Relaxed surfaces of NaBC (P63/mmc)

Miller indices refer to the conventional cell with roughly a = 2.8 Å, c = 8.4 Å. A slab's termination, or an adsorbate's site, needn't be the most stable one. Unless it was free, the lattice is the bulk crystal's, which may come from another functional.

A (0001) slab (8 B, 8 C and 8 Na atoms), relaxed in r2SCAN+rVV10:
24
Lattice="2.8051 0 0 0 4.8585 0 0 0 31.3728" pbc="T T F"
Na 0 4.806 7.469
C 1.403 0.816 9.44
B 0 1.632 9.418
C 0 3.241 9.496
B 1.403 4.03 9.473
Na 0 0.007 11.525
Na 1.403 2.424 11.527
B 1.403 0.81 13.613
C 0 1.62 13.614
B 0 3.24 13.613
C 1.403 4.049 13.615
Na 0 0 15.687
Na 1.403 2.429 15.686
C 1.403 0.809 17.758
B 0 1.619 17.759
C 0 3.238 17.757
B 1.403 4.048 17.76
Na 0 0.006 19.846
Na 1.403 2.423 19.848
C 0 1.613 21.933
B 0 3.258 21.9
C 1.403 4.046 21.877
B 1.403 0.797 21.954
Na 1.403 2.482 23.904

A (0001) slab (4 B, 4 C and 4 Na atoms), relaxed in r2SCAN+rVV10 with the first 6 atoms held:
12
Lattice="2.8051 0 0 -1.4025 2.4293 0 0 0 29.3037" pbc="T T F"
C 1.403 0.81 11.548
B 0 1.62 11.548
Na 0 0 13.617
B 1.403 0.81 15.686
C 0 1.62 15.686
Na 0 0 17.755
B 1.403 0.81 7.332
C 0 1.62 7.392
Na 0 0 9.447
C 1.403 0.81 19.847
B 0 1.62 19.846
Na 0 0 21.941

A (0001) slab (16 B, 16 C and 16 Na atoms), relaxed in r2SCAN+rVV10:
48
Lattice="4.8585 0 0 0 5.6102 0 0 0 31.3728" pbc="T T F"
Na 2.415 1.813 7.383
Na 4.844 5.2 7.383
B 0.805 1.407 9.42
C 4.042 1.404 9.426
C 1.613 5.609 9.426
B 3.234 5.605 9.42
C 1.623 2.805 9.507
B 3.25 2.821 9.466
B 0.821 4.192 9.466
C 4.052 4.207 9.507
Na 0 0.006 11.518
Na 2.429 1.396 11.518
Na 0.002 2.799 11.533
Na 2.431 4.213 11.533
B 1.62 0 13.612
C 3.24 0 13.613
C 0.81 1.402 13.613
B 4.049 1.402 13.612
B 1.621 2.805 13.614
C 3.24 2.805 13.617
C 0.81 4.208 13.617
B 4.05 4.208 13.614
Na 0 0 15.686
Na 2.429 1.403 15.686
Na 0 2.805 15.687
Na 2.429 4.208 15.687
C 1.619 0 17.756
B 3.238 0 17.759
B 0.809 1.403 17.759
C 4.048 1.403 17.756
C 1.619 2.805 17.759
B 3.239 2.805 17.76
B 0.81 4.208 17.76
C 4.048 4.208 17.759
Na 2.428 1.408 19.84
Na 4.857 5.605 19.84
Na 0 2.811 19.854
Na 2.429 4.201 19.854
B 1.608 0.016 21.907
C 3.236 0 21.866
C 0.807 1.402 21.866
B 4.038 1.386 21.907
C 3.245 2.804 21.947
C 0.816 4.209 21.947
B 1.624 2.8 21.953
B 4.054 4.212 21.953
Na 0.014 2.395 23.99
Na 2.444 4.618 23.99
